Relaxed surfaces of Ga5Mo16B16Al7 (Cmm2)

Miller indices refer to the conventional cell with roughly a = 6.2 Å, b = 6.3 Å, c = 25.4 Å. A slab's termination, or an adsorbate's site, needn't be the most stable one. Unless it was free, the lattice is the bulk crystal's, which may come from another functional.

A (001) slab with H added as an adsorbate (Al14B32Ga10HMo32), relaxed in RPBE with the first 44 atoms held:
89
Lattice="4.3255 4.4668 0 -4.6127 4.4668 0 0 0 38.8838" pbc="T T F"
Ga -0.072 2.233 5.97
Ga -2.378 4.467 5.97
Ga 2.091 4.467 5.97
Ga -0.215 6.7 5.97
Mo 0 0 7.659
Mo -2.306 2.233 7.659
Mo 2.163 2.233 7.659
Mo -0.144 4.467 7.659
B -0.072 2.233 8.417
B -2.378 4.467 8.417
B 2.091 4.467 8.417
B -0.215 6.7 8.417
B -1.153 1.117 9.386
B -3.46 3.35 9.386
B 1.009 3.35 9.386
B -1.297 5.583 9.386
Mo 1.082 1.117 10.102
Mo -1.225 3.35 10.102
Mo 3.244 3.35 10.102
Mo 0.938 5.584 10.102
Al -1.151 1.115 11.764
Al -3.461 3.352 11.764
Al 1.008 3.352 11.764
Al -1.295 5.582 11.764
Mo 1.083 1.119 13.426
Mo -1.227 3.348 13.426
Mo 3.242 3.348 13.426
Mo 0.94 5.585 13.426
B -1.152 1.116 14.136
B -3.46 3.351 14.136
B 1.009 3.351 14.136
B -1.296 5.583 14.136
B -0.072 2.233 15.108
B -2.378 4.467 15.108
B 2.091 4.467 15.108
B -0.215 6.7 15.108
Mo 0 0 15.889
Mo -2.306 2.233 15.914
Mo 2.163 2.233 15.914
Mo -0.144 4.467 15.889
Al -0.072 2.233 17.456
Al -2.378 4.467 17.456
Al 2.091 4.467 17.456
Al -0.215 6.7 17.456
Ga 0 0 18.905
Al -2.306 2.233 18.94
Al 2.163 2.233 18.939
Ga -0.144 4.467 18.905
Mo -0.072 2.233 20.487
Mo -2.378 4.467 20.487
Mo 2.091 4.467 20.487
Mo -0.215 6.7 20.487
B 0 0 21.297
B -2.306 2.233 21.28
B 2.163 2.233 21.279
B -0.144 4.467 21.298
B 1.08 1.116 22.248
B -1.224 3.351 22.249
B 3.245 3.351 22.248
B 0.937 5.583 22.249
Mo -1.154 1.117 22.965
Mo -3.459 3.349 22.965
Mo 1.011 3.349 22.965
Mo -1.298 5.585 22.965
Al 1.084 1.119 24.625
Al 3.242 3.348 24.625
Al -1.224 3.351 24.624
Al 0.937 5.582 24.624
Mo -1.154 1.118 26.277
Mo -3.458 3.349 26.277
Mo 1.007 3.353 26.287
Mo -1.294 5.581 26.287
B 1.079 1.114 26.997
B -1.223 3.352 27.002
B 3.247 3.353 26.997
B 0.936 5.581 27.002
B -2.306 2.233 27.95
B 0 0 27.96
B 2.163 2.233 27.959
B -0.144 4.467 27.977
Mo -0.077 2.212 28.735
Mo -2.399 4.461 28.735
Mo 2.112 4.472 28.735
Mo -0.211 6.721 28.735
Ga -2.306 2.233 30.335
Ga 2.163 2.233 30.355
Ga -0.144 4.467 30.43
Ga 0 0 30.574
H 0 0 32.145
